Relaxed structures from a DFT study of interstitial C near the interface of SiO2 on the polar faces of 4H-SiC

They can include metastable forms and reference structures, such as a clean host or a free molecule. Learned potentials proposed many of the starting structures, and made any amorphous part.

A periodic cell (C92H8O63Si120, charge +4), relaxed in r2SCAN:
283
Lattice="11.0972 0 0 -0.4268 11.089 0 -0.8096 0.6209 25.9901" pbc="T T T"
C 4.062 4.607 0.483
C 4.94 1.61 0.622
C 3.185 7.606 0.606
C 10.863 0.089 0.731
C 7.975 1.015 0.699
C 1.896 2.362 0.737
C 0.962 5.26 0.677
C 6.176 6.833 0.674
C 8.292 9.003 0.672
C 2.329 10.541 0.733
C 10.018 3.017 0.752
C 7.038 3.86 0.752
C 9.207 6.023 0.775
C 0.204 8.268 0.778
C 5.317 9.792 0.757
Si 3.634 2.88 1.218
Si 2.768 5.848 1.153
Si 7.037 10.302 1.249
Si 6.591 2.151 1.328
Si 5.74 5.109 1.274
Si 7.852 7.323 1.342
Si 4.889 8.068 1.313
Si 1.916 8.809 1.327
Si 4.041 11.025 1.339
Si 1.467 0.64 1.357
Si 0.6 3.544 1.37
Si 8.739 4.28 1.377
Si -0.212 6.595 1.435
Si 9.991 9.488 1.356
Si 9.643 1.339 1.477
C 3.642 2.873 3.147
C 2.768 5.818 3.105
C 1.491 0.646 3.24
C 6.619 2.123 3.214
C 0.639 3.586 3.244
C 8.757 4.331 3.247
C 5.749 5.085 3.177
C 7.904 7.292 3.216
C 4.903 8.046 3.198
C 1.929 8.783 3.216
C 10.026 9.498 3.238
C 7.061 10.287 3.17
C 4.059 11.011 3.221
C 9.625 1.365 3.312
C -0.198 6.546 3.271
Si 6.191 0.408 3.849
Si 3.206 1.158 3.842
Si 5.328 3.365 3.832
Si 2.362 4.103 3.809
Si 7.456 5.571 3.849
Si 4.47 6.319 3.813
Si 1.526 7.056 3.844
Si 6.61 8.554 3.827
Si 0.232 1.874 3.909
Si 8.319 2.609 3.882
Si 10.464 4.819 3.884
Si 9.602 7.793 3.885
Si 3.63 9.289 3.853
Si 0.642 10.01 3.869
Si 8.749 10.732 3.886
C 6.206 0.396 5.742
C 3.218 1.151 5.746
C 5.347 3.358 5.734
C 2.377 4.102 5.723
C 7.474 5.576 5.741
C 4.486 6.319 5.715
C 1.528 7.046 5.735
C 6.625 8.544 5.723
C 3.642 9.281 5.745
C 0.233 1.878 5.782
C 8.33 2.61 5.762
C 10.477 4.827 5.761
C 9.62 7.786 5.762
C 0.655 10.009 5.763
C 8.761 10.734 5.766
Si 1.517 0.649 6.392
Si 9.617 1.374 6.383
Si 6.623 2.115 6.375
Si 3.649 2.869 6.38
Si 0.678 3.604 6.38
Si 8.764 4.339 6.372
Si 5.765 5.086 6.362
Si 2.8 5.815 6.38
Si -0.179 6.553 6.37
Si 7.902 7.307 6.364
Si 4.92 8.041 6.361
Si 1.943 8.769 6.375
Si 10.049 9.511 6.396
Si 7.057 10.257 6.387
Si 4.076 11.004 6.378
C 8.775 4.343 8.249
C -0.17 6.562 8.245
C 7.906 7.322 8.241
C 1.522 0.657 8.282
C 9.621 1.376 8.259
C 6.625 2.113 8.263
C 3.66 2.868 8.288
C 0.693 3.608 8.263
C 5.767 5.094 8.251
C 2.807 5.817 8.284
C 4.929 8.043 8.254
C 1.946 8.767 8.26
C 10.053 9.52 8.283
C 7.063 10.266 8.278
C 4.081 11.003 8.277
Si 7.041 3.845 8.844
Si 9.207 6.1 8.832
Si 7.921 0.903 8.916
Si 4.929 1.638 8.933
Si 1.965 2.382 8.93
Si 10.087 3.092 8.854
Si 4.082 4.583 8.937
Si 1.099 5.329 8.916
Si 6.212 6.816 8.89
Si 3.234 7.544 8.91
Si 0.239 8.28 8.899
Si 8.341 9.037 8.914
Si 5.363 9.759 8.896
Si 2.369 10.491 8.871
Si -0.615 11.25 8.905
C 10.11 3.086 10.716
C 7.041 3.846 10.7
C 9.21 6.115 10.682
C 2.368 10.477 10.744
C 7.933 0.918 10.836
C 1.106 5.328 10.827
C 6.222 6.824 10.789
C 3.245 7.547 10.822
C 0.234 8.279 10.794
C 8.343 9.053 10.829
C 5.374 9.758 10.798
C -0.605 11.263 10.807
C 4.938 1.626 10.888
C 1.978 2.384 10.867
C 4.097 4.578 10.875
Si 8.793 4.351 11.116
Si 1.551 0.626 11.366
Si 5.838 5.097 11.409
Si -0.21 6.546 11.407
Si 7.937 7.3 11.405
Si 1.935 8.768 11.405
Si 10.071 9.539 11.416
Si 4.056 10.941 11.354
Si 9.651 1.42 11.451
Si 6.67 2.169 11.45
Si 0.665 3.608 11.462
Si 2.814 5.828 11.471
Si 4.954 8.047 11.454
Si 7.055 10.289 11.453
Si 3.671 2.862 11.559
C 8.814 4.344 12.842
C 3.922 10.934 13.24
C 1.735 0.613 13.251
C 5.921 5.156 13.291
C -0.235 6.526 13.313
C 7.971 7.305 13.305
C 1.905 8.764 13.291
C 10.08 9.588 13.3
C 9.692 1.444 13.413
C 6.683 2.216 13.405
C 0.661 3.61 13.404
C 2.841 5.872 13.374
C 4.976 8.068 13.407
C 7.005 10.327 13.403
C 3.139 0.559 13.703
C 3.739 3.032 13.739
Si 7.742 5.47 13.828
Si 6.098 0.498 13.881
Si 8.464 2.887 13.903
Si 10.278 4.784 13.873
Si 4.606 6.32 13.948
Si 1.457 7.054 13.911
Si 9.664 7.827 13.886
Si 0.693 10.013 13.947
Si 0.343 1.869 13.999
Si 5.516 3.549 14.037
Si 6.712 8.534 14.007
Si 3.563 9.12 14.026
Si 8.778 10.808 13.966
Si 2.286 4.253 14.112
Si 3.732 1.626 15.012
C 8.816 4.411 15.174
H 1.295 7.186 15.35
O 5.327 0.944 15.5
O 9.618 7.982 15.513
O 4.802 6.221 15.576
O 7.06 8.564 15.627
O 3.354 8.982 15.646
O 0.848 10.357 15.559
O 8.786 10.545 15.589
O 0.352 1.68 15.653
O 5.655 3.741 15.68
O 1.863 4.575 15.671
Si 8.554 9.03 16.175
O 2.794 1.522 16.283
H 8.806 4.457 16.261
Si 1.389 0.66 16.43
Si 5.159 5.004 16.599
H 10.21 2.004 16.992
Si 6.003 0.915 17.142
Si 2.323 5.186 17.116
O 2.415 6.797 17.094
Si 3.023 8.294 17.122
O 7.314 1.828 17.174
O 3.796 4.551 17.335
O 5.883 10.449 17.409
O 8.82 9.018 17.739
O 9.861 1.715 17.843
O 6.132 5.425 17.795
O 4.454 8.23 17.839
O 4.821 1.546 17.993
O 2.014 9.187 18.001
O 0.901 11.481 17.998
Si 8.429 2.231 18.33
O 1.403 4.677 18.333
Si 5.525 9.235 18.479
O 8.44 3.839 18.556
O 8.795 6.529 18.688
O 6.726 8.276 18.935
Si 8.327 8.059 18.952
Si 1.363 10.278 19.011
Si 4.386 2.364 19.343
O 2.812 2.659 19.251
Si 5.721 5.204 19.392
Si 8.523 5.155 19.517
O 5.282 3.658 19.564
O 8.027 1.422 19.678
Si 1.726 3.769 19.652
O 0.006 9.837 19.729
H 4.674 6.122 19.829
O 4.935 9.989 19.75
O 0.362 3.072 20.158
O 7.086 5.381 20.237
O 2.441 10.622 20.188
O 8.915 8.581 20.349
O 4.682 1.367 20.564
O 9.654 4.933 20.639
Si 3.975 10.87 20.682
O 2.323 4.668 20.886
Si 9.985 9.67 20.874
Si 8.567 1.175 21.196
O 9.195 11.032 21.248
Si -0.668 3.659 21.273
O 9.361 2.518 21.66
O 1.01 6.739 21.775
O 7.272 0.899 22.144
Si 1.553 5.261 22.184
O -0.359 9.059 22.172
O 4.501 10.566 22.187
O 0.273 4.264 22.483
Si 0.147 7.667 22.777
Si 5.583 11.457 23.023
O 9.927 6.792 23.197
O 2.458 5.462 23.524
O 5.188 1.49 23.821
O 8.799 4.436 24.086
O 1.113 7.929 24.066
O 4.13 3.678 24.199
O 9.752 2 24.276
O 5.059 5.966 24.282
O 3.941 8.168 24.25
O 6.705 8.191 24.271
O 2.413 10.113 24.318
O 8.715 10.342 24.308
O 6.158 10.6 24.263
O 0.005 11.206 24.31
O 2.594 1.592 24.359
Si 9.566 5.842 24.424
Si 3.66 5.147 24.564
Si 4.066 2.18 24.713
Si 2.446 8.554 24.733
Si 5.322 7.484 24.781
Si 7.321 9.638 24.792
Si 9.637 11.595 24.841
Si 1.503 11.306 24.87
Si 8.792 3.084 25.008
O 7.438 2.101 25.311
O -0.121 5.691 25.28
O 8.563 6.737 25.364
H 1.006 2.997 25.632
H 6.26 4.467 25.646
H -0.622 8.837 25.673
H 4.48 10.424 25.653

A periodic cell (C92H8O63Si120, charge -1, net moment 1 μB), relaxed in r2SCAN:
283
Lattice="11.0972 0 0 -0.4268 11.089 0 -0.8096 0.6209 25.9901" pbc="T T T"
C 4.062 4.633 0.484
C 4.926 1.633 0.637
C 3.174 7.619 0.611
C 7.961 1.033 0.717
C 1.885 2.376 0.74
C 0.975 5.294 0.713
C 6.161 6.858 0.682
C 8.277 9.019 0.687
C 2.318 10.552 0.739
C 10.852 0.1 0.753
C 10.013 3.046 0.772
C 7.035 3.883 0.756
C 9.186 6.059 0.796
C 0.184 8.281 0.782
C 5.303 9.812 0.765
Si 3.623 2.897 1.22
Si 2.756 5.849 1.155
Si 6.596 2.17 1.329
Si 5.741 5.125 1.276
Si 7.856 7.314 1.337
Si 4.88 8.081 1.316
Si 1.896 8.811 1.325
Si 7.034 10.314 1.254
Si 4.033 11.037 1.346
Si 1.46 0.655 1.363
Si 0.606 3.573 1.369
Si 8.738 4.312 1.375
Si -0.224 6.578 1.418
Si 9.984 9.489 1.365
Si 9.633 1.357 1.48
C 3.619 2.899 3.142
C 2.751 5.841 3.103
C 1.469 0.665 3.238
C 6.596 2.149 3.212
C 0.618 3.606 3.242
C 8.736 4.354 3.244
C 5.73 5.109 3.172
C 7.878 7.314 3.216
C 4.88 8.068 3.195
C 1.905 8.801 3.209
C 10.001 9.515 3.241
C 7.037 10.308 3.17
C 4.035 11.033 3.219
C 9.603 1.384 3.309
C -0.221 6.568 3.269
Si 6.173 0.426 3.84
Si 3.185 1.177 3.836
Si 5.311 3.386 3.823
Si 2.338 4.126 3.804
Si 7.439 5.591 3.841
Si 4.449 6.336 3.805
Si 1.497 7.068 3.834
Si 6.594 8.567 3.82
Si 3.607 9.303 3.845
Si 0.21 1.894 3.903
Si 8.302 2.63 3.872
Si 10.446 4.842 3.878
Si 9.583 7.8 3.877
Si 0.62 10.023 3.863
Si 8.73 10.748 3.881
C 6.174 0.418 5.726
C 3.184 1.175 5.731
C 8.304 2.634 5.745
C 5.314 3.383 5.717
C 2.338 4.131 5.707
C 7.442 5.596 5.729
C 4.453 6.338 5.702
C 1.493 7.071 5.725
C 6.592 8.564 5.713
C 3.608 9.301 5.732
C 0.2 1.901 5.772
C 10.443 4.851 5.753
C 9.586 7.808 5.757
C 0.623 10.03 5.753
C 8.732 10.756 5.756
Si 4.884 8.06 6.347
Si 1.48 0.674 6.382
Si 9.581 1.396 6.376
Si 6.594 2.142 6.35
Si 3.607 2.901 6.358
Si 0.639 3.631 6.371
Si 8.729 4.363 6.363
Si 5.729 5.111 6.35
Si 2.762 5.845 6.371
Si -0.215 6.579 6.365
Si 7.865 7.329 6.356
Si 1.909 8.794 6.369
Si 10.014 9.533 6.392
Si 7.023 10.279 6.372
Si 4.038 11.026 6.364
C 9.578 1.395 8.246
C 6.595 2.14 8.216
C 3.603 2.904 8.239
C 0.644 3.633 8.246
C 8.733 4.365 8.234
C 5.726 5.117 8.231
C -0.211 6.587 8.238
C 7.862 7.338 8.229
C 4.885 8.055 8.228
C 1.907 8.793 8.249
C 7.028 10.285 8.248
C 4.036 11.025 8.249
C 1.474 0.681 8.259
C 2.759 5.848 8.268
C 10.017 9.541 8.273
Si 10.038 3.112 8.847
Si 6.995 3.866 8.831
Si 9.163 6.122 8.826
Si 7.869 0.921 8.904
Si 4.889 1.688 8.867
Si 1.913 2.405 8.914
Si 4.033 4.613 8.914
Si 1.053 5.35 8.909
Si 6.162 6.838 8.89
Si 3.19 7.574 8.911
Si 0.203 8.307 8.903
Si 8.302 9.054 8.904
Si 5.328 9.77 8.864
Si 2.312 10.523 8.871
Si -0.659 11.273 8.911
C 4.886 1.709 10.734
C 10.048 3.1 10.704
C 6.987 3.86 10.678
C 9.162 6.131 10.67
C 5.334 9.761 10.727
C 2.297 10.523 10.735
C 7.867 0.926 10.81
C 1.911 2.413 10.822
C 4.036 4.612 10.822
C 1.05 5.345 10.816
C 6.159 6.845 10.791
C 3.192 7.576 10.82
C 0.205 8.303 10.794
C 8.302 9.059 10.796
C -0.659 11.286 10.804
Si 8.73 4.364 11.104
Si 4.035 11.03 11.216
Si 1.494 0.684 11.432
Si 9.574 1.427 11.447
Si 6.587 2.163 11.446
Si 5.771 5.103 11.396
Si -0.256 6.57 11.4
Si 7.879 7.315 11.396
Si 1.913 8.816 11.439
Si 10.023 9.552 11.409
Si 3.611 2.884 11.496
Si 0.603 3.62 11.458
Si 2.765 5.848 11.459
Si 4.889 8.091 11.482
Si 7.002 10.287 11.451
C 8.746 4.357 12.826
C 4.358 11.156 12.9
C 1.5 0.691 13.304
C 5.812 5.102 13.281
C -0.284 6.539 13.297
C 7.9 7.284 13.295
C 1.887 8.803 13.324
C 10.04 9.567 13.281
C 7.041 10.265 13.34
C 9.562 1.452 13.403
C 6.634 2.222 13.372
C 0.562 3.62 13.416
C 2.779 5.856 13.362
C 3.601 2.905 13.475
C 4.897 8.087 13.454
Si 7.639 5.451 13.804
Si 8.345 2.893 13.875
Si 10.198 4.801 13.855
Si 4.546 6.311 13.942
Si 1.417 7.068 13.909
Si 9.601 7.823 13.855
Si 0.644 10.065 13.918
Si 8.731 10.77 13.939
Si 6.197 0.457 14.01
Si 0.182 1.865 13.992
Si 5.362 3.419 13.963
Si 2.254 4.183 14.042
Si 6.659 8.547 13.987
Si 3.12 1.197 14.195
Si 3.498 9.16 14.259
C 3.922 10.931 14.29
C 8.727 4.416 15.151
H 1.247 7.08 15.36
O 9.549 7.932 15.493
O 6.606 0.641 15.609
O 5.521 3.617 15.603
O 4.739 6.135 15.582
O 7.001 8.566 15.627
O 0.736 10.263 15.568
O 8.793 10.502 15.574
O 0.184 1.605 15.664
O 1.978 4.47 15.659
O 2.674 1.438 15.77
O 3.174 8.611 15.767
Si 8.505 9.005 16.143
H 8.709 4.454 16.238
Si 1.378 0.627 16.3
Si 5.159 4.885 16.534
H 10.207 1.656 17.017
Si 2.357 5.02 17.135
Si 6.267 0.791 17.154
O 2.328 6.623 17.312
Si 2.974 8.106 17.273
O 3.859 4.498 17.427
O 7.337 1.912 17.597
O 4.841 1.442 17.656
O 6.25 5.266 17.667
O 8.778 8.961 17.718
O 5.981 10.396 17.845
O 9.95 1.492 17.94
O 4.458 8.117 17.909
O 1.12 11.482 17.89
O 1.999 9.045 18.167
O 1.447 4.388 18.316
Si 8.624 2.19 18.492
O 8.832 3.805 18.594
Si 5.536 9.055 18.648
O 8.967 6.521 18.801
Si 8.378 8.027 18.967
O 6.766 8.071 19.019
Si 1.432 10.316 18.991
Si 4.552 2.176 19.083
O 2.985 2.51 19.333
Si 5.874 5.008 19.259
O 5.451 3.461 19.408
Si 8.723 5.101 19.553
Si 1.86 3.605 19.678
O 0.032 10.043 19.739
H 4.838 5.909 19.754
O 8.249 1.479 19.893
O 4.869 9.521 20.037
O 5.031 1.112 20.2
O 7.22 5.193 20.15
O 2.506 10.67 20.181
O 0.502 2.944 20.278
O 8.968 8.676 20.318
O 9.806 4.892 20.734
Si 4.067 10.76 20.661
O 2.416 4.622 20.854
Si 10.058 9.718 20.891
Si 8.7 1.196 21.394
Si -0.513 3.615 21.367
O 9.28 11.017 21.461
O 1.063 6.7 21.735
O 9.523 2.518 21.853
O -0.254 9.007 22.116
Si 1.674 5.253 22.157
O 4.5 10.721 22.226
O 7.353 0.962 22.28
O 0.444 4.234 22.542
Si 0.201 7.615 22.757
Si 5.613 11.532 23.09
O 9.974 6.768 23.19
O 2.574 5.544 23.471
O 5.226 1.574 23.873
O 1.152 7.889 24.045
O 8.834 4.448 24.09
O 4.082 3.694 24.205
O 9.794 2.029 24.337
O 5.101 5.977 24.302
O 3.944 8.169 24.254
O 6.69 8.232 24.264
O 2.386 10.1 24.315
O 8.698 10.38 24.326
O 6.138 10.624 24.306
O -0.002 11.212 24.323
O 2.615 1.57 24.352
Si 9.596 5.86 24.463
Si 3.688 5.18 24.59
Si 4.057 2.206 24.753
Si 5.332 7.504 24.807
Si 2.448 8.547 24.754
Si 7.313 9.662 24.828
Si 1.499 11.303 24.889
Si 9.638 11.614 24.886
Si 8.806 3.114 25.04
O 7.457 2.128 25.308
O -0.087 5.65 25.274
O 8.556 6.755 25.338
H 0.992 3.01 25.635
H 6.261 4.493 25.652
H -0.648 8.855 25.677
H 4.461 10.443 25.663

A periodic cell (C92H8O63Si120, charge +2), relaxed in r2SCAN:
283
Lattice="11.0972 0 0 -0.4268 11.089 0 -0.8096 0.6209 25.9901" pbc="T T T"
C 4.056 4.661 0.48
C 3.174 7.644 0.605
C 10.851 0.131 0.744
C 7.961 1.057 0.717
C 4.916 1.667 0.656
C 1.886 2.404 0.741
C 7.035 3.909 0.749
C 0.973 5.32 0.705
C 6.163 6.883 0.674
C 8.285 9.039 0.693
C 2.318 10.579 0.737
C 10.015 3.071 0.765
C 9.186 6.083 0.793
C 0.188 8.308 0.779
C 5.302 9.839 0.766
Si 2.755 5.876 1.146
Si 3.619 2.929 1.224
Si 7.037 10.338 1.244
Si 6.596 2.196 1.324
Si 5.74 5.151 1.262
Si 7.858 7.336 1.332
Si 4.881 8.105 1.306
Si 1.9 8.837 1.317
Si 4.031 11.064 1.344
Si 1.461 0.682 1.354
Si 0.606 3.6 1.36
Si 8.739 4.336 1.365
Si -0.222 6.604 1.408
Si 9.989 9.517 1.356
Si 9.634 1.384 1.473
C 3.623 2.926 3.149
C 2.757 5.865 3.103
C 1.475 0.691 3.237
C 6.603 2.175 3.214
C 0.624 3.633 3.241
C 8.742 4.378 3.241
C 5.736 5.133 3.17
C 7.883 7.338 3.216
C 4.887 8.092 3.194
C 1.913 8.826 3.208
C 10.009 9.542 3.239
C 7.043 10.332 3.169
C 4.041 11.058 3.223
C 9.609 1.411 3.31
C -0.215 6.593 3.266
Si 6.182 0.452 3.83
Si 3.192 1.203 3.827
Si 5.318 3.411 3.815
Si 2.345 4.151 3.796
Si 7.445 5.615 3.83
Si 4.457 6.361 3.793
Si 1.504 7.093 3.821
Si 6.602 8.592 3.808
Si 3.616 9.328 3.833
Si 0.628 10.049 3.849
Si 0.217 1.919 3.891
Si 8.307 2.656 3.864
Si 10.451 4.867 3.865
Si 9.59 7.825 3.862
Si 8.736 10.773 3.869
C 6.188 0.445 5.729
C 3.197 1.199 5.734
C 5.327 3.407 5.724
C 2.353 4.149 5.712
C 7.455 5.62 5.73
C 4.467 6.364 5.705
C 1.505 7.095 5.723
C 6.607 8.59 5.714
C 3.623 9.327 5.733
C 0.636 10.054 5.749
C 0.212 1.924 5.771
C 8.312 2.659 5.752
C 10.453 4.874 5.752
C 9.598 7.831 5.752
C 8.741 10.781 5.756
Si 6.603 2.166 6.348
Si 5.744 5.136 6.337
Si 2.776 5.866 6.348
Si -0.203 6.602 6.344
Si 7.879 7.351 6.339
Si 4.902 8.089 6.331
Si 1.922 8.82 6.347
Si 4.055 11.052 6.346
Si 1.493 0.696 6.362
Si 9.593 1.422 6.357
Si 3.626 2.92 6.35
Si 0.651 3.654 6.352
Si 8.74 4.387 6.353
Si 10.026 9.556 6.366
Si 7.034 10.305 6.36
C 9.596 1.423 8.242
C 6.606 2.162 8.244
C 0.659 3.657 8.243
C 8.748 4.388 8.246
C 5.746 5.141 8.236
C -0.195 6.608 8.233
C 7.881 7.359 8.229
C 4.91 8.089 8.232
C 1.927 8.82 8.245
C 1.494 0.702 8.261
C 3.632 2.916 8.26
C 2.777 5.863 8.258
C 10.032 9.563 8.264
C 7.042 10.312 8.261
C 4.061 11.052 8.25
Si 10.055 3.137 8.834
Si 7.012 3.892 8.83
Si 9.182 6.144 8.818
Si 2.352 10.553 8.843
Si 7.895 0.95 8.89
Si 4.908 1.688 8.89
Si 1.929 2.433 8.883
Si 4.055 4.636 8.89
Si 1.07 5.374 8.884
Si 6.181 6.862 8.869
Si 3.215 7.587 8.862
Si 0.22 8.327 8.865
Si 8.317 9.074 8.874
Si 5.339 9.808 8.865
Si -0.647 11.295 8.871
C 10.07 3.126 10.71
C 7.004 3.889 10.7
C 9.187 6.156 10.683
C 2.357 10.558 10.728
C 7.903 0.959 10.822
C 4.912 1.693 10.831
C 1.932 2.44 10.809
C 4.062 4.636 10.819
C 1.073 5.369 10.812
C 6.179 6.871 10.789
C 3.224 7.584 10.771
C 0.227 8.326 10.777
C 8.321 9.076 10.784
C 5.35 9.81 10.77
C -0.645 11.302 10.782
Si 8.754 4.39 11.108
Si 1.504 0.701 11.328
Si 1.955 8.828 11.311
Si 4.064 11.029 11.342
Si 9.613 1.457 11.438
Si 6.629 2.201 11.443
Si 0.623 3.648 11.435
Si 5.788 5.139 11.397
Si 2.788 5.868 11.422
Si -0.226 6.594 11.39
Si 7.897 7.334 11.38
Si 4.907 8.11 11.43
Si 10.036 9.566 11.354
Si 7.05 10.312 11.41
Si 3.629 2.927 11.453
C 8.76 4.378 12.84
C 1.52 0.687 13.224
C 2.062 8.875 13.192
C 4.045 10.918 13.225
C 5.81 5.167 13.3
C 2.806 5.873 13.338
C -0.23 6.59 13.323
C 7.888 7.32 13.289
C 10.056 9.572 13.254
C 7.061 10.315 13.315
C 6.625 2.204 13.414
C 0.59 3.638 13.412
C 4.793 8.237 13.419
C 9.627 1.474 13.461
C 3.61 2.923 13.494
C 3.613 9.389 13.706
Si 0.672 10.035 13.685
Si 3.234 1.125 13.79
Si 7.65 5.482 13.816
Si 6.186 0.418 13.938
Si 8.386 2.914 13.908
Si 10.223 4.825 13.872
Si 1.519 7.127 13.866
Si 9.604 7.833 13.857
Si 8.764 10.802 13.944
Si 0.28 1.881 13.969
Si 5.373 3.473 13.993
Si 2.256 4.219 14.037
Si 4.519 6.401 13.954
Si 6.629 8.596 13.963
C 8.744 4.448 15.17
H 1.507 7.293 15.327
Si 2.886 9.827 15.335
O 1.057 10.004 15.44
O 3.163 0.497 15.536
O 9.549 7.961 15.489
O 0.66 1.549 15.625
O 5.502 3.697 15.625
O 4.693 6.231 15.596
O 6.973 8.599 15.592
O 8.795 10.501 15.573
O 5.524 11.356 15.557
O 1.97 4.492 15.651
Si 8.472 8.996 16.144
Si 1.577 0.426 16.285
H 8.73 4.481 16.256
Si 5.131 4.978 16.556
O 3.211 9.011 16.611
Si 6.174 0.518 17.15
Si 2.315 4.998 17.155
O 7.499 1.433 17.314
O 3.834 4.545 17.426
O 2.227 6.607 17.356
O 4.875 1.319 17.724
O 6.202 5.372 17.692
O 8.699 8.913 17.713
Si 2.874 7.985 17.845
O 5.832 10.127 17.832
O 1.333 11.232 17.833
O 10.022 1.446 18.014
O 1.422 4.297 18.295
Si 8.555 2.014 18.405
O 8.627 3.651 18.43
O 4.351 7.848 18.447
H -0.375 1.761 18.602
O 8.936 6.393 18.652
O 1.775 8.768 18.723
Si 5.523 8.906 18.875
Si 8.413 7.905 18.951
Si 4.605 2.126 19.121
O 6.807 7.983 19.161
Si 1.418 10.268 19.219
O 3.036 2.493 19.284
O 5.555 3.393 19.256
Si 5.893 4.971 19.28
Si 8.705 4.96 19.409
Si 1.891 3.556 19.676
O 8.05 1.411 19.821
H 4.828 5.752 19.89
O -0.04 10.349 19.851
O 7.263 5.124 20.126
O 0.56 2.792 20.223
O 9.168 8.509 20.227
O 4.972 9.574 20.218
O 5.05 1.133 20.296
O 2.554 10.696 20.28
O 9.868 4.719 20.493
O 2.392 4.602 20.823
Si 4.105 10.791 20.805
Si 10.007 9.701 20.916
Si 8.564 1.14 21.33
Si -0.502 3.498 21.276
O 9.015 10.869 21.405
O 9.52 2.397 21.708
O 1.025 6.679 21.708
Si 1.632 5.231 22.137
O -0.236 9.026 22.103
O 7.268 1.025 22.281
O 0.406 4.176 22.446
O 4.451 10.769 22.365
Si 0.2 7.616 22.751
O 9.965 6.779 23.173
Si 5.6 11.583 23.185
O 2.524 5.518 23.45
O 5.244 1.632 23.959
O 1.168 7.889 24.019
O 8.831 4.468 24.076
O 4.061 3.723 24.204
O 3.944 8.21 24.245
O 9.779 2.053 24.295
O 5.066 6.01 24.281
O 6.685 8.262 24.251
O 2.361 10.12 24.304
O 8.71 10.392 24.319
O -0.006 11.251 24.308
O 2.614 1.595 24.351
O 6.165 10.665 24.359
Si 9.584 5.882 24.459
Si 3.66 5.206 24.579
Si 2.446 8.571 24.746
Si 4.035 2.25 24.785
Si 5.326 7.531 24.795
Si 7.332 9.671 24.837
Si 1.492 11.329 24.885
Si 9.633 11.645 24.872
Si 8.808 3.136 25.03
O 7.472 2.14 25.313
O -0.094 5.678 25.265
O 8.548 6.781 25.333
H 1 3.039 25.635
H 6.26 4.515 25.644
H -0.643 8.885 25.673
H 4.452 10.468 25.664
